Relaxed structures from a DFT study of the reaction C3H7Si* → C3H7* + Si* at a full inhibitor layer of trichloro(propyl)silane (bound by Si(nPr)Cl3 → SiC3H7* + 3 Cl*; 1.3 per nm²) on bare W(110)

They can include metastable forms and reference structures, such as a clean host or a free molecule. Learned potentials proposed many of the starting structures, and made any amorphous part.

A slab (C6Cl6H14Si2W84), relaxed in r2SCAN+rVV10 with the first 42 atoms held:
112
Lattice="12.9382 0 0 -5.9863 11.47 0 0 0 27.5" pbc="T T F"
W 3.862 0.273 6
W 11.586 0.819 6
W 6.373 1.365 6
W 1.159 1.912 6
W 8.883 2.458 6
W 3.669 3.004 6
W -1.545 3.55 6
W 6.179 4.096 6
W 0.965 4.643 6
W 8.69 5.189 6
W 3.476 5.735 6
W -1.738 6.281 6
W 5.986 6.827 6
W 0.772 7.374 6
W 8.497 7.92 6
W 3.283 8.466 6
W -1.931 9.012 6
W 5.793 9.558 6
W 0.579 10.104 6
W -4.635 10.651 6
W 3.09 11.197 6
W 0 0 8.235
W 7.724 0.546 8.235
W 2.51 1.092 8.235
W 10.235 1.639 8.235
W 5.021 2.185 8.235
W -0.193 2.731 8.235
W 7.531 3.277 8.235
W 2.317 3.823 8.235
W 10.042 4.37 8.235
W 4.828 4.916 8.235
W -0.386 5.462 8.235
W 7.338 6.008 8.235
W 2.124 6.554 8.235
W -3.09 7.101 8.235
W 4.635 7.647 8.235
W -0.579 8.193 8.235
W 7.145 8.739 8.235
W 1.931 9.285 8.235
W -3.283 9.832 8.235
W 4.441 10.378 8.235
W -0.772 10.924 8.235
W 0.758 7.378 10.42
W 8.516 7.908 10.432
W 3.859 0.263 10.465
W 11.59 0.811 10.494
W 6.366 1.379 10.458
W 1.16 1.903 10.497
W 8.9 2.458 10.459
W 3.672 3.017 10.494
W -1.54 3.546 10.5
W 6.192 4.093 10.455
W 0.964 4.629 10.506
W 8.69 5.179 10.465
W 3.481 5.749 10.47
W -1.733 6.27 10.487
W 5.974 6.821 10.471
W 3.284 8.483 10.489
W -1.936 9.008 10.467
W 5.79 9.555 10.481
W 0.57 10.105 10.468
W -4.639 10.651 10.475
W 3.073 11.204 10.454
W 7.74 0.529 12.62
W 2.472 1.107 12.644
W 10.247 1.65 12.614
W 4.994 2.104 12.632
W 7.547 3.23 12.631
W -0.359 5.548 12.637
W 7.363 6.022 12.602
W 2.085 6.588 12.627
W -3.1 7.134 12.613
W 7.199 8.711 12.608
W 1.882 9.229 12.618
W -0.762 10.971 12.614
W -0.188 2.639 12.73
W 2.377 3.911 12.701
W 9.97 4.325 12.707
W 4.92 4.885 12.712
W -0.61 8.17 12.658
W -3.326 9.83 12.661
W 4.366 10.41 12.714
W 6.873 11.409 12.728
W 4.669 7.611 12.783
Cl -1.153 4.218 14.542
Si 3.531 5.925 14.489
Si 5.82 9.436 14.474
Cl 1.657 2.49 14.633
Cl 5.893 3.373 14.563
Cl 8.97 5.953 14.622
Cl -1.519 9.655 14.576
Cl 2.562 10.588 14.582
H 1.676 7.807 15.915
H 11.987 0.366 16.206
H 1.223 5.367 16.287
C 3.369 5.601 16.344
C 5.804 9.691 16.341
H -5.412 10.993 16.371
H 3.637 4.55 16.5
H 4.762 9.685 16.68
C 6.49 11.006 16.729
H 6.3 8.839 16.817
C 1.967 5.893 16.894
H 4.123 6.201 16.869
C 1.642 7.38 16.922
H 0.645 7.561 17.326
H 2.362 7.924 17.54
H 1.892 5.479 17.906
C 6.462 11.254 18.233
H 0.014 0.718 18.489
H 5.434 11.313 18.597
H 6.96 10.444 18.771
